Relaxed structures from a DFT study of H on O's site in a stack of amorphous HfO2 between TiN(001) electrodes with 5.2 more O per nm²

They can include metastable forms and reference structures, such as a clean host or a free molecule. Learned potentials proposed many of the starting structures, and made any amorphous part.

A periodic cell (HHf53N65O117Ti65), relaxed in r2SCAN:
301
Lattice="10.79 0 0 0 10.79 0 0.7237 -0.3621 28.615" pbc="T T T"
N 2.099 10.2 0.025
Ti 4.337 10.661 0.013
N 3.888 1.891 0.137
Ti 10.085 3.115 0.051
N 9.675 5.196 0.082
N 3.001 6.05 0.1
N 7.201 6.864 0.122
Ti 2.497 8.147 0.072
N 8.852 9.353 0.118
N 6.335 0.242 0.204
N 10.463 1.073 0.23
N 7.983 2.709 0.223
N 1.357 3.529 0.197
N 5.538 4.393 0.181
N 0.513 7.694 0.168
N 4.752 8.561 0.168
Ti 6.391 0.258 2.235
N 8.419 0.637 2.216
Ti 10.451 1.013 2.24
N 1.775 1.47 2.194
Ti 3.893 1.897 2.227
N 5.934 2.301 2.208
Ti 7.974 2.709 2.226
N 10.072 3.13 2.199
N 3.444 3.961 2.173
Ti 5.537 4.355 2.218
N 7.602 4.792 2.188
Ti 9.657 5.229 2.244
N 0.945 5.62 2.192
Ti 3.019 6.038 2.218
N 5.108 6.462 2.181
Ti 7.201 6.865 2.227
N 9.247 7.282 2.189
Ti 0.492 7.733 2.212
N 2.597 8.125 2.167
Ti 4.703 8.542 2.194
N 6.78 8.949 2.189
Ti 8.872 9.36 2.215
N 0.105 9.778 2.247
Ti 2.122 10.198 2.218
N 4.261 10.607 2.192
Ti 1.372 3.518 2.252
N 6.354 0.228 4.329
Ti 1.777 1.478 4.328
N 3.858 1.888 4.324
Ti 5.933 2.292 4.346
N 8.002 2.713 4.348
Ti 10.079 3.128 4.318
N 1.364 3.547 4.345
Ti 3.437 3.96 4.305
N 5.517 4.37 4.327
Ti 7.605 4.782 4.33
N 9.665 5.205 4.327
Ti 0.934 5.61 4.323
N 3.023 6.031 4.304
Ti 5.106 6.457 4.336
N 7.184 6.865 4.308
N 0.527 7.697 4.333
Ti 2.608 8.107 4.302
N 4.688 8.523 4.291
Ti 6.768 8.949 4.327
N 8.831 9.361 4.328
N 2.183 10.189 4.329
Ti 8.412 0.65 4.372
N 10.489 1.059 4.355
Ti 9.254 7.281 4.354
Ti 10.892 9.784 4.394
Ti 4.274 10.594 4.361
Ti 6.382 0.254 6.412
Ti 3.855 1.938 6.427
Ti 1.36 3.533 6.421
Ti 5.537 4.331 6.427
Ti 9.666 5.178 6.427
Ti 3.012 5.985 6.377
N 5.109 6.423 6.429
Ti 7.198 6.856 6.396
Ti 0.534 7.697 6.449
Ti 4.693 8.49 6.389
Ti 8.821 9.373 6.43
Ti 2.156 10.195 6.399
N 4.276 10.599 6.446
N 8.42 0.65 6.507
Ti 10.482 1.089 6.468
N 1.783 1.478 6.517
N 5.933 2.29 6.479
Ti 7.999 2.715 6.463
N 10.082 3.136 6.473
N 3.441 3.955 6.472
N 7.595 4.782 6.481
N 0.942 5.613 6.47
N 9.253 7.286 6.492
N 2.608 8.1 6.458
N 6.758 8.94 6.479
N 10.895 9.783 6.517
Ti 4.354 10.582 8.369
N 10.53 1.09 8.538
N 3.857 1.872 8.492
N 7.978 2.731 8.527
N 9.638 5.216 8.495
N 3.007 6.001 8.457
Ti 5.15 6.436 8.505
N 7.188 6.857 8.457
N 4.669 8.505 8.48
N 6.321 0.217 8.583
N 1.381 3.541 8.584
N 5.558 4.312 8.552
Ti 9.198 7.296 8.642
N 0.557 7.73 8.555
Ti 2.661 7.958 8.578
N 8.802 9.373 8.57
Ti 10.791 9.821 8.616
N 2.258 10.201 8.551
Ti 7.629 4.77 8.692
Ti 0.936 5.58 8.723
Ti 8.377 0.675 8.806
Ti 1.82 1.591 8.755
Ti 3.433 3.995 8.844
Ti 6.718 8.905 8.758
Ti 5.865 2.268 8.884
Ti 10.07 3.13 8.911
H 2.186 10.091 9.566
O 5.07 6.154 10.345
O 0.683 5.794 10.505
O 2.692 8.018 10.488
O 0.316 9.827 10.498
O 8.599 0.857 10.55
O 9.966 3.416 10.625
O 7.634 4.909 10.593
O 9.337 7.377 10.57
O 6.387 8.56 10.597
O 2.099 1.337 10.711
O 5.529 2.344 10.676
O 3.649 3.927 10.653
Hf 0.667 7.866 11.249
Hf 5.767 4.437 11.323
Hf 9.631 5.276 11.58
Hf 4.433 7.625 11.585
Hf 7.946 8.48 11.927
Hf 0.962 0.236 12.085
Hf 3.59 2.287 12.103
Hf 8.394 1.42 12.448
O 7.349 10.447 12.39
O 7.205 2.992 12.541
O 1.603 9.187 12.641
O 5.528 6.147 12.708
O 10.92 6.607 12.699
O 9.745 8.967 12.678
O 8.315 6.551 12.832
O 3.016 6.884 12.868
O 4.495 9.148 12.877
O 10.396 1.437 12.95
O 2.32 3.598 13.033
O 4.786 3.76 13.072
O 2.45 0.984 13.222
O 9.966 4.222 13.198
O 4.902 1.235 13.589
O 6.934 8.35 13.713
Hf 3.337 5.262 13.987
Hf 6.08 10.203 14.002
Hf 9.78 7.506 14.13
Hf 0.612 3.337 14.169
Hf 2.827 8.669 14.233
O 7.48 1.153 14.446
Hf 6.251 2.857 14.437
Hf 6.661 6.367 14.42
O 7.392 4.52 14.72
O 1.564 4.999 15.008
O 0.821 7.863 14.971
Hf 3.299 0.989 15.228
O 4.926 5.282 15.247
O 4.376 9.88 15.226
O 1.876 10.173 15.251
O 8.565 6.532 15.548
O 3.201 7.035 15.467
O 9.255 8.942 15.489
O 1.704 2.178 15.62
O 10.142 3.373 15.845
O 10.094 0.727 15.859
O 4.754 2.444 15.892
O 6.832 9.986 15.985
O 6.194 7.372 16.186
Hf 10.993 9.625 16.28
O 7.372 2.754 16.439
Hf 8.688 4.588 16.392
Hf 8.196 0.77 16.52
Hf 1.365 6.543 16.563
Hf 4.577 6.425 17.086
Hf 7.902 8.249 17.05
O 3.551 0.447 17.207
Hf 11.149 2.059 17.189
O 10.486 5.572 17.193
Hf 5.092 9.838 17.295
O 0.628 8.111 17.531
Hf 5.679 2.774 17.704
O 4.008 8.272 17.672
O 8.989 9.93 17.743
O 0.775 0.115 17.852
O 6.457 0.811 17.907
O 5.781 4.784 17.854
O 2.74 5.836 17.872
O 9.339 1.704 18.139
O 8.184 6.698 18.286
O 8.418 4.337 18.355
O 6.511 8.883 18.487
O 1.756 2.248 18.637
Hf 2.64 0.426 19.044
Hf 9.953 5.907 19.122
O 4.524 2.051 19.234
O 10.691 3.94 19.427
O 4.924 6.501 19.369
O 4.555 10.25 19.44
Hf 10.079 10.501 19.42
O 6.815 2.859 19.648
Hf 6.87 5.493 19.601
Hf 8.885 2.868 19.867
O 9.672 8.389 19.868
Hf 6.285 0.674 19.984
Hf 2.925 6.118 20.01
O 0.929 6.559 19.984
O 1.308 9.909 19.97
O 2.954 4.12 20.135
O 8.316 0.677 20.336
Hf 5.251 8.376 20.267
O 10.594 1.522 20.48
Hf 1.288 2.967 20.628
O 8.672 5.076 20.638
O 7.144 7.303 20.588
O 3.064 8.028 20.782
O 2.664 1.337 20.865
Hf 4.465 3.049 21.02
Hf 0.783 8.327 21.081
O 5.663 4.668 21.326
O 6.436 9.77 21.264
Hf 8.493 8.478 21.617
O 10.158 9.906 21.578
O 5.532 1.448 21.744
O 8.913 2.889 21.974
O 0.587 4.321 22.034
O 2.985 5.917 22.135
O 9.887 7.141 22.114
O 5.223 7.423 22.157
Hf 9.581 0.971 22.366
O 3.889 9.993 22.413
O 3.011 3.005 22.536
Hf 9.441 4.993 22.666
Hf 2.731 0.813 22.87
O 0.708 1.403 22.995
O 1.406 8.366 23.025
O 8.145 10.317 22.963
Hf 3.476 7.86 23.073
Hf 5.821 -0.147 23.156
Hf 5.876 5.613 23.169
O 7.737 6 23.193
Hf 2.013 4.734 23.465
O 4.24 1.169 24.199
O 10.893 5.738 24.186
O 6.43 3.784 24.258
O 6.828 1.14 24.404
O 9.302 3.882 24.415
O 3.947 4.506 24.398
O 9.451 1.177 24.533
O 6.564 9.208 24.452
O 1.871 -0.044 24.571
O 2.416 6.607 24.614
O 4.965 6.801 24.569
O 9.648 8.823 24.594
O 4.019 9.078 24.69
O 1.224 3.349 24.842
Hf 11.22 7.711 24.766
Hf 4.891 2.828 25.111
Hf 8.306 10.164 25.127
Hf 11.409 1.456 25.22
Hf 7.936 2.622 25.256
Hf 10.505 4.607 25.957
Hf 5.581 8.262 25.951
Hf 3.671 5.772 26.073
Hf 2.946 9.918 26.114
O 1.225 8.821 26.363
O 6.246 2.522 26.577
O 10.177 6.659 26.564
O 10.238 -0.213 26.739
O 2.263 1.039 26.748
O 8.081 0.968 26.739
O 8.493 4.203 26.731
O 7.504 8.8 26.724
O 10.642 2.663 26.799
O 4.032 3.767 26.758
O 1.694 5.236 26.754
O 5.689 6.241 26.79
O 3.594 7.793 26.816
O 4.945 10.142 26.788
Ti 11.347 9.547 28.05
Ti 9.127 0.377 28.226
Ti 6.724 1.892 28.25
Ti 10.006 6.866 28.373
Ti 8.295 4.42 28.522
Ti 2.456 1.131 28.592
Ti 4.17 3.571 28.604
Ti 1.677 5.226 28.595
Ti 5.885 6.094 28.585
Ti 7.53 8.601 28.556
